Relaxed crystal structures

InAsS4 (I-4), relaxed in HSEsol:
{"group": "I-4", "cell": {"a": 5.765, "c": 9.188}, "sites": [["In", "2a", 0, 0, 0], ["As", "2c", 0, 0.5, 0.25], ["S", "8g", 0.2076, 0.2595, 0.3746]]}

In8As7NS32 (I-4), relaxed in HSEsol:
{"group": "I-4", "cell": {"a": 11.433, "c": 18.146}, "sites": [["In", "8g", 0.003, 0.251, 0.1243], ["In", "8g", 0.0055, 0.7631, 0.6186], ["As", "2a", 0, 0, 0], ["As", "4f", 0, 0.5, 0.5011], ["As", "8g", 0.2452, 0.2456, 0.7474], ["N", "2b", 0, 0, 0.5], ["S", "8g", 0.0796, 0.8939, 0.4466], ["S", "8g", 0.1021, 0.876, 0.9376], ["S", "8g", 0.104, 0.3781, 0.4382], ["S", "8g", 0.1054, 0.377, 0.9378], ["S", "8g", 0.1242, 0.6545, 0.3187], ["S", "8g", 0.1264, 0.1417, 0.8124], ["S", "8g", 0.1285, 0.1533, 0.3091], ["S", "8g", 0.1372, 0.6382, 0.8169]]}

In7SbAs8S32 (I-4), relaxed in HSEsol:
{"group": "I-4", "cell": {"a": 11.591, "c": 18.333}, "sites": [["In", "2a", 0, 0, 0], ["In", "4f", 0, 0.5, 0.0044], ["In", "8g", 0.2447, 0.2503, 0.747], ["Sb", "2b", 0, 0, 0.5], ["As", "8g", 0.0001, 0.7526, 0.1273], ["As", "8g", 0.0066, 0.7435, 0.6244], ["S", "8g", 0.0987, 0.1323, 0.6824], ["S", "8g", 0.1025, 0.6242, 0.6919], ["S", "8g", 0.1043, 0.6352, 0.1909], ["S", "8g", 0.1058, 0.1285, 0.1885], ["S", "8g", 0.1163, 0.3564, 0.5619], ["S", "8g", 0.119, 0.3531, 0.066], ["S", "8g", 0.119, 0.8547, 0.0635], ["S", "8g", 0.1301, 0.8395, 0.5615]]}

In8As8OS31 (P1), relaxed in HSEsol:
{"group": "P1", "cell": {"a": 11.429, "b": 11.527, "c": 12.287, "alpha": 62.07, "beta": 62.08, "gamma": 90.09}, "sites": [["In", "1a", 0, 0, 0], ["In", "1a", 0.0105, 0.0055, 0.4905], ["In", "1a", 0.0122, 0.5057, -0.0136], ["In", "1a", 0.0081, 0.5012, 0.4897], ["In", "1a", 0.5077, 0.0002, -0.0042], ["In", "1a", 0.51, 0.0036, 0.4943], ["In", "1a", 0.5106, 0.5028, -0.0083], ["In", "1a", 0.5195, 0.5006, 0.4879], ["As", "1a", 0.8838, 0.1324, 0.2411], ["As", "1a", 0.8844, 0.1269, 0.7427], ["As", "1a", 0.8671, 0.6162, 0.2527], ["As", "1a", 0.8865, 0.63, 0.7363], ["As", "1a", 0.3861, 0.1295, 0.2422], ["As", "1a", 0.3806, 0.1244, 0.748], ["As", "1a", 0.3862, 0.6261, 0.2427], ["As", "1a", 0.3936, 0.6327, 0.7353], ["O", "1a", 0.7164, 0.6311, 0.3629], ["S", "1a", 0.0693, 0.2979, 0.1139], ["S", "1a", 0.9275, 0.9503, 0.3632], ["S", "1a", 0.3257, 0.0867, 0.1195], ["S", "1a", 0.7207, 0.6879, 0.8623], ["S", "1a", 0.0683, 0.294, 0.6155], ["S", "1a", 0.9257, 0.9441, 0.8677], ["S", "1a", 0.3243, 0.0854, 0.6207], ["S", "1a", 0.7182, 0.1898, 0.3679], ["S", "1a", 0.0374, 0.7877, 0.1499], ["S", "1a", 0.92, 0.4391, 0.3695], ["S", "1a", 0.3267, 0.5855, 0.1181], ["S", "1a", 0.7181, 0.1844, 0.8687], ["S", "1a", 0.0708, 0.7962, 0.6105], ["S", "1a", 0.9301, 0.4482, 0.8593], ["S", "1a", 0.3456, 0.598, 0.6003], ["S", "1a", 0.2185, 0.6836, 0.367], ["S", "1a", 0.5709, 0.2956, 0.1152], ["S", "1a", 0.4266, 0.9466, 0.3678], ["S", "1a", 0.821, 0.0917, 0.1186], ["S", "1a", 0.2228, 0.6904, 0.8562], ["S", "1a", 0.5665, 0.2886, 0.6245], ["S", "1a", 0.4208, 0.9409, 0.8732], ["S", "1a", 0.8237, 0.0835, 0.6206], ["S", "1a", 0.2201, 0.1891, 0.3661], ["S", "1a", 0.5697, 0.793, 0.1182], ["S", "1a", 0.4292, 0.4439, 0.3656], ["S", "1a", 0.827, 0.589, 0.1098], ["S", "1a", 0.213, 0.181, 0.874], ["S", "1a", 0.575, 0.7992, 0.6161], ["S", "1a", 0.4281, 0.447, 0.864], ["S", "1a", 0.8252, 0.5857, 0.615]]}

BiIn7As8S32 (I-4), relaxed in HSEsol:
{"group": "I-4", "cell": {"a": 11.597, "c": 18.386}, "sites": [["Bi", "2a", 0, 0, 0], ["In", "2b", 0, 0, 0.5], ["In", "4f", 0, 0.5, 0.0041], ["In", "8g", 0.2441, 0.2495, 0.753], ["As", "8g", 0.0005, 0.2473, 0.3727], ["As", "8g", 0.0081, 0.7427, 0.8747], ["S", "8g", 0.0976, 0.1326, 0.8175], ["S", "8g", 0.1028, 0.6231, 0.8071], ["S", "8g", 0.1035, 0.6358, 0.3089], ["S", "8g", 0.107, 0.129, 0.3118], ["S", "8g", 0.1149, 0.3555, 0.9379], ["S", "8g", 0.1184, 0.8546, 0.4364], ["S", "8g", 0.1188, 0.3532, 0.4342], ["S", "8g", 0.1332, 0.838, 0.9361]]}

In8As8SeS31 (P1), relaxed in HSEsol:
{"group": "P1", "cell": {"a": 11.495, "b": 11.471, "c": 12.317, "alpha": 62.24, "beta": 62.27, "gamma": 89.97}, "sites": [["In", "1a", 0, 0, 0], ["In", "1a", -0.0017, -0.0009, 0.5023], ["In", "1a", -0.0019, 0.4993, 0.0024], ["In", "1a", -0.0013, 0.4999, 0.5013], ["In", "1a", 0.4987, -0.0005, 0.0009], ["In", "1a", 0.4983, 0.0005, 0.5001], ["In", "1a", 0.4986, 0.4999, 0.0012], ["In", "1a", 0.4929, 0.4987, 0.5053], ["As", "1a", 0.874, 0.1245, 0.2514], ["As", "1a", 0.873, 0.1247, 0.7516], ["As", "1a", 0.8771, 0.6259, 0.2494], ["As", "1a", 0.8735, 0.6241, 0.7526], ["As", "1a", 0.373, 0.1243, 0.2509], ["As", "1a", 0.3738, 0.124, 0.751], ["As", "1a", 0.3728, 0.6246, 0.2517], ["As", "1a", 0.3701, 0.623, 0.7537], ["Se", "1a", 0.7057, 0.6916, 0.3833], ["S", "1a", 0.0562, 0.2902, 0.1283], ["S", "1a", 0.9151, 0.9413, 0.3763], ["S", "1a", 0.315, 0.083, 0.1262], ["S", "1a", 0.7074, 0.683, 0.8762], ["S", "1a", 0.0556, 0.2903, 0.628], ["S", "1a", 0.9143, 0.9416, 0.8762], ["S", "1a", 0.3147, 0.0824, 0.627], ["S", "1a", 0.7076, 0.1826, 0.3759], ["S", "1a", 0.061, 0.7917, 0.1218], ["S", "1a", 0.9196, 0.4428, 0.3725], ["S", "1a", 0.3151, 0.5832, 0.1267], ["S", "1a", 0.707, 0.1832, 0.8758], ["S", "1a", 0.0558, 0.7901, 0.6288], ["S", "1a", 0.9142, 0.4407, 0.8776], ["S", "1a", 0.3071, 0.5786, 0.6339], ["S", "1a", 0.2073, 0.6834, 0.3759], ["S", "1a", 0.5555, 0.2901, 0.1274], ["S", "1a", 0.4154, 0.9416, 0.3748], ["S", "1a", 0.8169, 0.084, 0.1256], ["S", "1a", 0.2065, 0.6823, 0.879], ["S", "1a", 0.5552, 0.2908, 0.6267], ["S", "1a", 0.4159, 0.9412, 0.875], ["S", "1a", 0.8152, 0.0835, 0.6266], ["S", "1a", 0.2073, 0.1825, 0.3759], ["S", "1a", 0.5557, 0.7901, 0.1275], ["S", "1a", 0.4134, 0.4412, 0.377], ["S", "1a", 0.8154, 0.5832, 0.1275], ["S", "1a", 0.2084, 0.1832, 0.8749], ["S", "1a", 0.554, 0.7891, 0.6258], ["S", "1a", 0.4148, 0.4415, 0.8762], ["S", "1a", 0.8157, 0.5839, 0.6269]]}

In7GaAs8S32 (I-4), relaxed in HSEsol:
{"group": "I-4", "cell": {"a": 11.437, "c": 18.456}, "sites": [["In", "2a", 0, 0, 0], ["In", "4f", 0, 0.5, 0.0021], ["In", "8g", 0.2474, 0.25, 0.7485], ["Ga", "2b", 0, 0, 0.5], ["As", "8g", 0.0001, 0.2513, 0.8761], ["As", "8g", 0.0046, 0.2448, 0.3766], ["S", "8g", 0.1027, 0.1294, 0.8132], ["S", "8g", 0.1034, 0.626, 0.8144], ["S", "8g", 0.105, 0.6342, 0.3176], ["S", "8g", 0.1067, 0.1271, 0.3107], ["S", "8g", 0.1113, 0.8646, 0.4405], ["S", "8g", 0.122, 0.3542, 0.9387], ["S", "8g", 0.1218, 0.8533, 0.9375], ["S", "8g", 0.1243, 0.3531, 0.4372]]}

In7AlAs8S32 (I-4), relaxed in HSEsol:
{"group": "I-4", "cell": {"a": 11.45, "c": 18.403}, "sites": [["In", "2a", 0, 0, 0], ["In", "4f", 0, 0.5, 0.0017], ["In", "8g", 0.2478, 0.2498, 0.7486], ["Al", "2b", 0, 0, 0.5], ["As", "8g", 0, 0.2511, 0.876], ["As", "8g", 0.0046, 0.2449, 0.377], ["S", "8g", 0.1027, 0.1293, 0.813], ["S", "8g", 0.1033, 0.6265, 0.8141], ["S", "8g", 0.1044, 0.6342, 0.3175], ["S", "8g", 0.1065, 0.1272, 0.311], ["S", "8g", 0.11, 0.8648, 0.4417], ["S", "8g", 0.122, 0.354, 0.9386], ["S", "8g", 0.1217, 0.8532, 0.9376], ["S", "8g", 0.1243, 0.3534, 0.4373]]}

In8As7PS32 (I-4), relaxed in HSEsol:
{"group": "I-4", "cell": {"a": 11.449, "c": 18.44}, "sites": [["In", "8g", 0.0004, 0.25, 0.125], ["In", "8g", 0.0013, 0.7532, 0.6233], ["As", "2a", 0, 0, 0], ["As", "4f", 0, 0.5, 0.5], ["As", "8g", 0.2491, 0.7506, 0.2507], ["P", "2b", 0, 0, 0.5], ["S", "8g", 0.0975, 0.8845, 0.4415], ["S", "8g", 0.1032, 0.8782, 0.9376], ["S", "8g", 0.1041, 0.3784, 0.938], ["S", "8g", 0.1038, 0.3785, 0.4378], ["S", "8g", 0.1283, 0.1461, 0.8124], ["S", "8g", 0.1285, 0.1473, 0.3113], ["S", "8g", 0.1276, 0.6467, 0.3129], ["S", "8g", 0.1312, 0.6452, 0.814]]}
